Relaxed surfaces of Fe3CoGa (R-3m)

Miller indices refer to the conventional cell with roughly a = 4.1 Å, c = 24.9 Å. A slab's termination, or an adsorbate's site, needn't be the most stable one. Unless it was free, the lattice is the bulk crystal's, which may come from another functional.

A (1 0 -1 10) slab (10 Co, 30 Fe and 10 Ga atoms, net moment 89.4 μB), relaxed in RPBE:
50
Lattice="4.0931 0 0 0 14.5047 0 0 0 22.4484" pbc="T T F"
Ga 2.047 0.064 6.877
Ga 2.047 8.693 6.919
Fe 0 10.192 7.035
Fe 0 4.413 7.07
Fe 0 13.054 7.107
Co 0 1.413 7.249
Fe 2.047 2.865 7.213
Fe 2.047 5.879 7.162
Fe 2.047 11.59 7.21
Co 0 7.256 7.256
Co 2.047 4.391 9.117
Fe 2.047 7.288 9.147
Fe 0 8.76 9.141
Fe 2.047 13.09 9.09
Fe 2.047 1.4 9.162
Ga 0 2.93 9.186
Fe 0 5.791 9.188
Co 2.047 10.111 9.194
Ga 0 11.599 9.187
Fe 0 14.474 9.21
Fe 0 1.441 11.193
Fe 2.047 2.888 11.224
Ga 2.047 5.814 11.225
Co 0 7.289 11.165
Fe 0 10.14 11.224
Fe 2.047 11.604 11.191
Ga 2.047 14.466 11.224
Fe 0 4.334 11.256
Fe 2.047 8.676 11.257
Co 0 12.991 11.284
Fe 0 5.806 13.238
Co 2.047 1.384 13.331
Ga 0 2.845 13.262
Fe 2.047 4.375 13.286
Ga 0 8.681 13.262
Co 2.047 10.169 13.254
Fe 0 11.52 13.307
Fe 2.047 12.992 13.301
Fe 0 14.489 13.26
Fe 2.047 7.19 13.358
Fe 2.047 2.91 15.235
Co 0 4.362 15.199
Fe 2.047 8.69 15.239
Co 0 13.024 15.193
Fe 0 7.226 15.341
Fe 2.047 14.401 15.287
Fe 0 1.362 15.378
Fe 0 10.088 15.413
Ga 2.047 11.587 15.53
Ga 2.047 5.712 15.571

A (1 0 -1 10) slab with H added as an adsorbate (20 Co, 60 Fe, 20 Ga and 1 H atoms, net moment 177.2 μB), relaxed in RPBE with the first 60 atoms held:
101
Lattice="8.1863 0 0 0 14.5047 0 0 0 22.4484" pbc="T T F"
Ga 2.047 0.064 5.627
Ga 6.14 0.064 5.627
Ga 2.047 8.693 5.669
Ga 6.14 8.693 5.669
Fe 0 4.413 5.82
Fe 4.093 4.413 5.82
Fe 0 10.192 5.785
Fe 4.093 10.192 5.785
Fe 2.047 5.879 5.912
Fe 6.14 5.879 5.912
Fe 0 13.054 5.857
Fe 4.093 13.054 5.857
Co 0 1.413 5.999
Co 4.093 1.413 5.999
Fe 2.047 2.865 5.963
Fe 6.14 2.865 5.963
Co 0 7.256 6.006
Co 4.093 7.256 6.006
Fe 2.047 11.59 5.96
Fe 6.14 11.59 5.96
Fe 2.047 13.09 7.84
Fe 6.14 13.09 7.84
Fe 2.047 1.4 7.912
Fe 6.14 1.4 7.912
Ga 0 2.93 7.936
Ga 4.093 2.93 7.936
Co 2.047 4.391 7.867
Co 6.14 4.391 7.867
Fe 0 5.791 7.938
Fe 4.093 5.791 7.938
Fe 2.047 7.288 7.897
Fe 6.14 7.288 7.897
Fe 0 8.76 7.891
Fe 4.093 8.76 7.891
Co 2.047 10.111 7.944
Co 6.14 10.111 7.944
Ga 0 11.599 7.937
Ga 4.093 11.599 7.937
Fe 0 14.474 7.96
Fe 4.093 14.474 7.96
Fe 0 1.441 9.943
Fe 4.093 1.441 9.943
Co 0 7.289 9.915
Co 4.093 7.289 9.915
Fe 2.047 11.604 9.941
Fe 6.14 11.604 9.941
Fe 2.047 2.888 9.974
Fe 6.14 2.888 9.974
Fe 0 4.334 10.006
Fe 4.093 4.334 10.006
Ga 2.047 5.814 9.975
Ga 6.14 5.814 9.975
Fe 2.047 8.676 10.007
Fe 6.14 8.676 10.007
Fe 0 10.14 9.974
Fe 4.093 10.14 9.974
Co 0 12.991 10.034
Co 4.093 12.991 10.034
Ga 2.047 14.466 9.974
Ga 6.14 14.466 9.974
Ga 0.002 2.847 12.012
Ga 4.095 2.844 12.01
Fe 2.046 4.376 12.031
Fe 6.142 4.376 12.03
Fe 0 5.817 11.993
Fe 4.092 5.807 11.984
Ga 4.095 8.684 12.006
Ga 8.185 8.679 12.013
Co 2.046 10.168 12.009
Co 6.138 10.168 12.006
Fe 2.047 12.993 12.047
Fe 6.144 12.993 12.045
Fe 0.003 14.487 12.011
Fe 4.096 14.489 12.01
Co 2.049 1.384 12.08
Co 6.143 1.384 12.078
Fe 2.048 7.194 12.106
Fe 6.132 7.194 12.109
Fe 0.001 11.517 12.056
Fe 4.095 11.523 12.054
Co 0.012 4.374 13.945
Co 4.101 4.363 13.942
Co 0.009 13.013 13.939
Co 4.1 13.025 13.941
Fe 2.052 2.913 13.981
Fe 6.148 2.911 13.979
Fe 2.062 8.689 14.001
Fe 6.172 8.688 14.028
Fe 2.052 14.401 14.035
Fe 6.147 14.402 14.034
Fe 0.007 1.361 14.124
Fe 4.1 1.362 14.127
Fe 0.012 7.207 14.111
Fe 4.105 7.236 14.076
Fe 4.105 10.078 14.15
Fe 0.015 10.124 14.173
Ga 2.061 5.717 14.312
Ga 6.146 5.708 14.311
Ga 2.065 11.592 14.274
Ga 6.141 11.593 14.268
H 7.69 8.654 15.057

A (1 0 -1 10) slab with H added as an adsorbate (20 Co, 60 Fe, 20 Ga and 1 H atoms, net moment 177 μB), relaxed in RPBE with the first 60 atoms held:
101
Lattice="8.1863 0 0 0 14.5047 0 0 0 22.4484" pbc="T T F"
Ga 2.047 0.064 5.627
Ga 6.14 0.064 5.627
Ga 2.047 8.693 5.669
Ga 6.14 8.693 5.669
Fe 0 4.413 5.82
Fe 4.093 4.413 5.82
Fe 0 10.192 5.785
Fe 4.093 10.192 5.785
Fe 2.047 5.879 5.912
Fe 6.14 5.879 5.912
Fe 0 13.054 5.857
Fe 4.093 13.054 5.857
Co 0 1.413 5.999
Co 4.093 1.413 5.999
Fe 2.047 2.865 5.963
Fe 6.14 2.865 5.963
Co 0 7.256 6.006
Co 4.093 7.256 6.006
Fe 2.047 11.59 5.96
Fe 6.14 11.59 5.96
Fe 2.047 13.09 7.84
Fe 6.14 13.09 7.84
Fe 2.047 1.4 7.912
Fe 6.14 1.4 7.912
Ga 0 2.93 7.936
Ga 4.093 2.93 7.936
Co 2.047 4.391 7.867
Co 6.14 4.391 7.867
Fe 0 5.791 7.938
Fe 4.093 5.791 7.938
Fe 2.047 7.288 7.897
Fe 6.14 7.288 7.897
Fe 0 8.76 7.891
Fe 4.093 8.76 7.891
Co 2.047 10.111 7.944
Co 6.14 10.111 7.944
Ga 0 11.599 7.937
Ga 4.093 11.599 7.937
Fe 0 14.474 7.96
Fe 4.093 14.474 7.96
Fe 0 1.441 9.943
Fe 4.093 1.441 9.943
Co 0 7.289 9.915
Co 4.093 7.289 9.915
Fe 2.047 11.604 9.941
Fe 6.14 11.604 9.941
Fe 2.047 2.888 9.974
Fe 6.14 2.888 9.974
Fe 0 4.334 10.006
Fe 4.093 4.334 10.006
Ga 2.047 5.814 9.975
Ga 6.14 5.814 9.975
Fe 2.047 8.676 10.007
Fe 6.14 8.676 10.007
Fe 0 10.14 9.974
Fe 4.093 10.14 9.974
Co 0 12.991 10.034
Co 4.093 12.991 10.034
Ga 2.047 14.466 9.974
Ga 6.14 14.466 9.974
Ga 4.097 2.841 12.015
Ga 0.004 2.854 11.996
Fe 2.055 4.373 12.028
Fe 6.132 4.372 12.031
Fe 0.003 5.797 12.01
Fe 4.094 5.814 11.985
Ga 0.001 8.682 12.01
Ga 4.094 8.68 12.012
Co 2.047 10.171 12.004
Co 6.139 10.17 12.003
Fe 6.142 12.993 12.05
Fe -0.001 14.494 12.013
Fe 4.096 14.486 12.01
Co 2.049 1.382 12.083
Co 6.14 1.386 12.077
Fe 2.044 7.193 12.098
Fe 6.144 7.191 12.096
Fe 0 11.522 12.06
Fe 4.093 11.52 12.059
Fe 2.045 12.994 12.051
Co 4.096 4.368 13.939
Co 0 13.033 13.943
Co 4.091 13.024 13.942
Fe 2.078 2.907 13.99
Fe 6.135 2.898 14.014
Co 0 4.33 13.967
Fe 2.044 8.686 13.986
Fe 6.144 8.68 13.983
Fe 2.043 14.399 14.042
Fe 6.139 14.402 14.035
Fe 4.093 1.359 14.122
Fe 8.177 1.383 14.116
Fe 0.005 7.235 14.096
Fe 4.091 7.226 14.094
Fe 0 10.083 14.164
Fe 4.094 10.079 14.165
Ga 2.037 5.706 14.3
Ga 6.15 5.715 14.301
Ga 2.046 11.586 14.276
Ga 6.14 11.589 14.274
H 7.768 2.961 14.937

A (1 0 -1 10) slab with H added as an adsorbate (20 Co, 60 Fe, 20 Ga and 1 H atoms, net moment 177 μB), relaxed in RPBE with the first 60 atoms held:
101
Lattice="8.1863 0 0 0 14.5047 0 0 0 22.4484" pbc="T T F"
Ga 2.047 0.064 5.627
Ga 6.14 0.064 5.627
Ga 2.047 8.693 5.669
Ga 6.14 8.693 5.669
Fe 0 4.413 5.82
Fe 4.093 4.413 5.82
Fe 0 10.192 5.785
Fe 4.093 10.192 5.785
Fe 2.047 5.879 5.912
Fe 6.14 5.879 5.912
Fe 0 13.054 5.857
Fe 4.093 13.054 5.857
Co 0 1.413 5.999
Co 4.093 1.413 5.999
Fe 2.047 2.865 5.963
Fe 6.14 2.865 5.963
Co 0 7.256 6.006
Co 4.093 7.256 6.006
Fe 2.047 11.59 5.96
Fe 6.14 11.59 5.96
Fe 2.047 13.09 7.84
Fe 6.14 13.09 7.84
Fe 2.047 1.4 7.912
Fe 6.14 1.4 7.912
Ga 0 2.93 7.936
Ga 4.093 2.93 7.936
Co 2.047 4.391 7.867
Co 6.14 4.391 7.867
Fe 0 5.791 7.938
Fe 4.093 5.791 7.938
Fe 2.047 7.288 7.897
Fe 6.14 7.288 7.897
Fe 0 8.76 7.891
Fe 4.093 8.76 7.891
Co 2.047 10.111 7.944
Co 6.14 10.111 7.944
Ga 0 11.599 7.937
Ga 4.093 11.599 7.937
Fe 0 14.474 7.96
Fe 4.093 14.474 7.96
Fe 0 1.441 9.943
Fe 4.093 1.441 9.943
Co 0 7.289 9.915
Co 4.093 7.289 9.915
Fe 2.047 11.604 9.941
Fe 6.14 11.604 9.941
Fe 2.047 2.888 9.974
Fe 6.14 2.888 9.974
Fe 0 4.334 10.006
Fe 4.093 4.334 10.006
Ga 2.047 5.814 9.975
Ga 6.14 5.814 9.975
Fe 2.047 8.676 10.007
Fe 6.14 8.676 10.007
Fe 0 10.14 9.974
Fe 4.093 10.14 9.974
Co 0 12.991 10.034
Co 4.093 12.991 10.034
Ga 2.047 14.466 9.974
Ga 6.14 14.466 9.974
Ga 4.092 2.844 12.011
Ga 8.181 2.851 12.007
Fe 6.135 4.379 12.033
Fe 4.088 5.81 11.989
Fe 8.185 5.808 11.99
Ga 4.089 8.683 12.011
Ga 8.184 8.683 12.011
Co 2.044 10.174 12.005
Co 6.136 10.172 12.003
Fe 6.137 12.995 12.05
Fe 4.09 14.493 12.01
Fe 8.183 14.489 12
Co 2.046 1.388 12.059
Co 6.139 1.383 12.085
Fe 2.046 4.362 12.052
Fe 2.044 7.192 12.108
Fe 6.136 7.196 12.1
Fe 4.088 11.525 12.057
Fe 8.185 11.524 12.055
Fe 2.046 13.008 12.063
Co 4.082 4.359 13.943
Co 8.17 4.369 13.944
Co 4.081 13.031 13.939
Co 8.177 13.025 13.936
Fe 2.037 2.903 14.01
Fe 6.134 2.918 13.983
Fe 2.038 8.697 13.987
Fe 6.133 8.689 13.987
Fe 6.138 14.397 14.04
Fe 4.115 1.365 14.123
Fe 8.177 1.365 14.096
Fe 4.079 7.236 14.095
Fe 8.181 7.233 14.095
Fe 2.033 14.422 14.06
Fe 4.084 10.089 14.16
Fe 8.178 10.093 14.16
Ga 2.038 5.709 14.324
Ga 6.125 5.724 14.306
Ga 2.039 11.598 14.282
Ga 6.129 11.592 14.274
H 1.534 1.418 14.983

A (1 0 -1 10) slab with CH3 added as an adsorbate (1 C, 20 Co, 60 Fe, 20 Ga and 3 H atoms, net moment 176.8 μB), relaxed in RPBE with the first 60 atoms held:
104
Lattice="8.1863 0 0 0 14.5047 0 0 0 22.4484" pbc="T T F"
Ga 2.047 0.064 5.627
Ga 6.14 0.064 5.627
Ga 2.047 8.693 5.669
Ga 6.14 8.693 5.669
Fe 0 4.413 5.82
Fe 4.093 4.413 5.82
Fe 0 10.192 5.785
Fe 4.093 10.192 5.785
Fe 2.047 5.879 5.912
Fe 6.14 5.879 5.912
Fe 0 13.054 5.857
Fe 4.093 13.054 5.857
Co 0 1.413 5.999
Co 4.093 1.413 5.999
Fe 2.047 2.865 5.963
Fe 6.14 2.865 5.963
Co 0 7.256 6.006
Co 4.093 7.256 6.006
Fe 2.047 11.59 5.96
Fe 6.14 11.59 5.96
Fe 2.047 13.09 7.84
Fe 6.14 13.09 7.84
Fe 2.047 1.4 7.912
Fe 6.14 1.4 7.912
Ga 0 2.93 7.936
Ga 4.093 2.93 7.936
Co 2.047 4.391 7.867
Co 6.14 4.391 7.867
Fe 0 5.791 7.938
Fe 4.093 5.791 7.938
Fe 2.047 7.288 7.897
Fe 6.14 7.288 7.897
Fe 0 8.76 7.891
Fe 4.093 8.76 7.891
Co 2.047 10.111 7.944
Co 6.14 10.111 7.944
Ga 0 11.599 7.937
Ga 4.093 11.599 7.937
Fe 0 14.474 7.96
Fe 4.093 14.474 7.96
Fe 0 1.441 9.943
Fe 4.093 1.441 9.943
Co 0 7.289 9.915
Co 4.093 7.289 9.915
Fe 2.047 11.604 9.941
Fe 6.14 11.604 9.941
Fe 2.047 2.888 9.974
Fe 6.14 2.888 9.974
Fe 0 4.334 10.006
Fe 4.093 4.334 10.006
Ga 2.047 5.814 9.975
Ga 6.14 5.814 9.975
Fe 2.047 8.676 10.007
Fe 6.14 8.676 10.007
Fe 0 10.14 9.974
Fe 4.093 10.14 9.974
Co 0 12.991 10.034
Co 4.093 12.991 10.034
Ga 2.047 14.466 9.974
Ga 6.14 14.466 9.974
Ga 4.109 2.841 12.012
Ga 0.01 2.858 12.016
Fe 2.062 4.371 12.021
Fe 6.142 4.363 12.038
Fe 0.005 5.785 12.037
Fe 4.103 5.817 11.987
Ga 0.005 8.684 12.008
Ga 4.096 8.682 12.01
Co 2.05 10.174 12.001
Co 6.141 10.171 12.001
Fe 6.145 12.994 12.046
Fe 0.005 14.498 12.015
Fe 4.097 14.481 12.002
Co 2.054 1.38 12.076
Co 6.144 1.383 12.07
Fe 2.048 7.194 12.094
Fe 6.15 7.199 12.08
Fe 0.001 11.523 12.06
Fe 4.096 11.521 12.058
Fe 2.046 12.994 12.051
Co 4.111 4.368 13.938
Co 0.005 13.032 13.941
Co 4.09 13.027 13.939
Fe 2.125 2.898 13.964
Fe 6.127 2.86 14.028
Co 0.006 4.298 14.019
Fe 2.049 8.698 13.979
Fe 6.146 8.676 13.973
Fe 2.036 14.403 14.041
Fe 6.144 14.398 14.027
Fe 4.098 1.344 14.108
Fe 8.165 1.403 14.128
Fe 4.084 7.237 14.096
Fe 0.018 7.263 14.11
Ga 6.158 5.745 14.248
Fe 0 10.087 14.167
Fe 4.099 10.081 14.165
Ga 2.041 5.705 14.269
Ga 2.05 11.587 14.277
Ga 6.139 11.593 14.27
C 7.641 2.895 15.655
H 0.003 3.849 15.921
H 0.058 2.105 16.162
H 6.687 2.944 16.218

A (1 0 -1 10) slab with CH3 added as an adsorbate (1 C, 20 Co, 60 Fe, 20 Ga and 3 H atoms, net moment 176.9 μB), relaxed in RPBE with the first 60 atoms held:
104
Lattice="8.1863 0 0 0 14.5047 0 0 0 22.4484" pbc="T T F"
Ga 2.047 0.064 5.627
Ga 6.14 0.064 5.627
Ga 2.047 8.693 5.669
Ga 6.14 8.693 5.669
Fe 0 4.413 5.82
Fe 4.093 4.413 5.82
Fe 0 10.192 5.785
Fe 4.093 10.192 5.785
Fe 2.047 5.879 5.912
Fe 6.14 5.879 5.912
Fe 0 13.054 5.857
Fe 4.093 13.054 5.857
Co 0 1.413 5.999
Co 4.093 1.413 5.999
Fe 2.047 2.865 5.963
Fe 6.14 2.865 5.963
Co 0 7.256 6.006
Co 4.093 7.256 6.006
Fe 2.047 11.59 5.96
Fe 6.14 11.59 5.96
Fe 2.047 13.09 7.84
Fe 6.14 13.09 7.84
Fe 2.047 1.4 7.912
Fe 6.14 1.4 7.912
Ga 0 2.93 7.936
Ga 4.093 2.93 7.936
Co 2.047 4.391 7.867
Co 6.14 4.391 7.867
Fe 0 5.791 7.938
Fe 4.093 5.791 7.938
Fe 2.047 7.288 7.897
Fe 6.14 7.288 7.897
Fe 0 8.76 7.891
Fe 4.093 8.76 7.891
Co 2.047 10.111 7.944
Co 6.14 10.111 7.944
Ga 0 11.599 7.937
Ga 4.093 11.599 7.937
Fe 0 14.474 7.96
Fe 4.093 14.474 7.96
Fe 0 1.441 9.943
Fe 4.093 1.441 9.943
Co 0 7.289 9.915
Co 4.093 7.289 9.915
Fe 2.047 11.604 9.941
Fe 6.14 11.604 9.941
Fe 2.047 2.888 9.974
Fe 6.14 2.888 9.974
Fe 0 4.334 10.006
Fe 4.093 4.334 10.006
Ga 2.047 5.814 9.975
Ga 6.14 5.814 9.975
Fe 2.047 8.676 10.007
Fe 6.14 8.676 10.007
Fe 0 10.14 9.974
Fe 4.093 10.14 9.974
Co 0 12.991 10.034
Co 4.093 12.991 10.034
Ga 2.047 14.466 9.974
Ga 6.14 14.466 9.974
Ga 4.083 2.847 12.007
Ga 8.177 2.847 12.012
Fe 6.13 4.382 12.029
Fe 4.081 5.809 11.995
Fe 8.182 5.814 11.982
Ga 4.085 8.683 12.01
Ga 8.178 8.683 12.01
Co 2.04 10.172 12.004
Co 6.132 10.172 12.003
Fe 6.133 12.993 12.047
Fe 4.084 14.49 12.006
Fe 8.182 14.488 12.001
Co 2.038 1.384 12.079
Co 6.137 1.385 12.083
Fe 2.037 4.359 12.055
Fe 2.039 7.196 12.104
Fe 6.131 7.197 12.098
Fe 4.082 11.525 12.06
Fe 8.182 11.521 12.051
Fe 2.042 13.009 12.065
Co 4.073 4.35 13.95
Co 8.157 4.392 13.93
Co 4.072 13.039 13.94
Co 8.166 13.011 13.926
Fe 2.024 2.894 14.022
Fe 6.13 2.929 13.972
Fe 2.029 8.694 13.986
Fe 6.124 8.69 13.986
Fe 6.133 14.389 14.03
Fe 4.132 1.365 14.098
Fe 8.181 1.365 14.113
Fe 4.071 7.242 14.098
Fe 8.169 7.233 14.093
Fe 2.021 14.431 14.08
Fe 4.075 10.086 14.163
Fe 8.17 10.092 14.159
Ga 2.033 5.718 14.312
Ga 6.108 5.729 14.305
Ga 2.033 11.593 14.274
Ga 6.115 11.589 14.274
C 1.354 1.428 15.753
H 1.956 0.576 16.147
H 1.881 2.334 16.129
H 0.395 1.394 16.314

A (1 0 -1 10) slab (20 Co, 60 Fe and 20 Ga atoms, net moment 177.5 μB), relaxed in RPBE with the first 60 atoms held:
100
Lattice="8.1863 0 0 0 14.5047 0 0 0 22.4484" pbc="T T F"
Ga 2.047 0.064 5.627
Ga 6.14 0.064 5.627
Ga 2.047 8.693 5.669
Ga 6.14 8.693 5.669
Fe 0 4.413 5.82
Fe 4.093 4.413 5.82
Fe 0 10.192 5.785
Fe 4.093 10.192 5.785
Fe 2.047 5.879 5.912
Fe 6.14 5.879 5.912
Fe 0 13.054 5.857
Fe 4.093 13.054 5.857
Co 0 1.413 5.999
Co 4.093 1.413 5.999
Fe 2.047 2.865 5.963
Fe 6.14 2.865 5.963
Co 0 7.256 6.006
Co 4.093 7.256 6.006
Fe 2.047 11.59 5.96
Fe 6.14 11.59 5.96
Fe 2.047 13.09 7.84
Fe 6.14 13.09 7.84
Fe 2.047 1.4 7.912
Fe 6.14 1.4 7.912
Ga 0 2.93 7.936
Ga 4.093 2.93 7.936
Co 2.047 4.391 7.867
Co 6.14 4.391 7.867
Fe 0 5.791 7.938
Fe 4.093 5.791 7.938
Fe 2.047 7.288 7.897
Fe 6.14 7.288 7.897
Fe 0 8.76 7.891
Fe 4.093 8.76 7.891
Co 2.047 10.111 7.944
Co 6.14 10.111 7.944
Ga 0 11.599 7.937
Ga 4.093 11.599 7.937
Fe 0 14.474 7.96
Fe 4.093 14.474 7.96
Fe 0 1.441 9.943
Fe 4.093 1.441 9.943
Co 0 7.289 9.915
Co 4.093 7.289 9.915
Fe 2.047 11.604 9.941
Fe 6.14 11.604 9.941
Fe 2.047 2.888 9.974
Fe 6.14 2.888 9.974
Fe 0 4.334 10.006
Fe 4.093 4.334 10.006
Ga 2.047 5.814 9.975
Ga 6.14 5.814 9.975
Fe 2.047 8.676 10.007
Fe 6.14 8.676 10.007
Fe 0 10.14 9.974
Fe 4.093 10.14 9.974
Co 0 12.991 10.034
Co 4.093 12.991 10.034
Ga 2.047 14.466 9.974
Ga 6.14 14.466 9.974
Ga 0.002 2.845 12.011
Ga 4.094 2.847 12.011
Fe 2.046 4.377 12.033
Fe 6.142 4.377 12.033
Fe 0 5.813 11.988
Fe 4.095 5.81 11.992
Ga 0.001 8.682 12.012
Ga 4.094 8.682 12.013
Co 2.048 10.171 12.002
Co 6.14 10.171 12.003
Fe 6.141 12.992 12.049
Fe 0 14.489 12.011
Fe 4.095 14.488 12.01
Co 2.048 1.384 12.079
Co 6.141 1.385 12.08
Fe 2.048 7.193 12.104
Fe 6.14 7.196 12.098
Fe 0.001 11.52 12.058
Fe 4.094 11.521 12.058
Fe 2.047 12.993 12.051
Co -0.001 4.363 13.94
Co 4.095 4.361 13.949
Co 0.002 13.025 13.941
Co 4.093 13.025 13.942
Fe 2.046 2.911 13.981
Fe 6.141 2.911 13.982
Fe 2.048 8.693 13.987
Fe 6.141 8.684 13.984
Fe 2.047 14.403 14.038
Fe 6.141 14.404 14.036
Fe 0.002 1.362 14.125
Fe 4.093 1.361 14.125
Fe 0.005 7.237 14.101
Fe 4.091 7.236 14.1
Fe 0 10.082 14.167
Fe 4.096 10.085 14.165
Ga 2.048 5.713 14.311
Ga 6.141 5.722 14.306
Ga 2.047 11.586 14.276
Ga 6.141 11.589 14.273
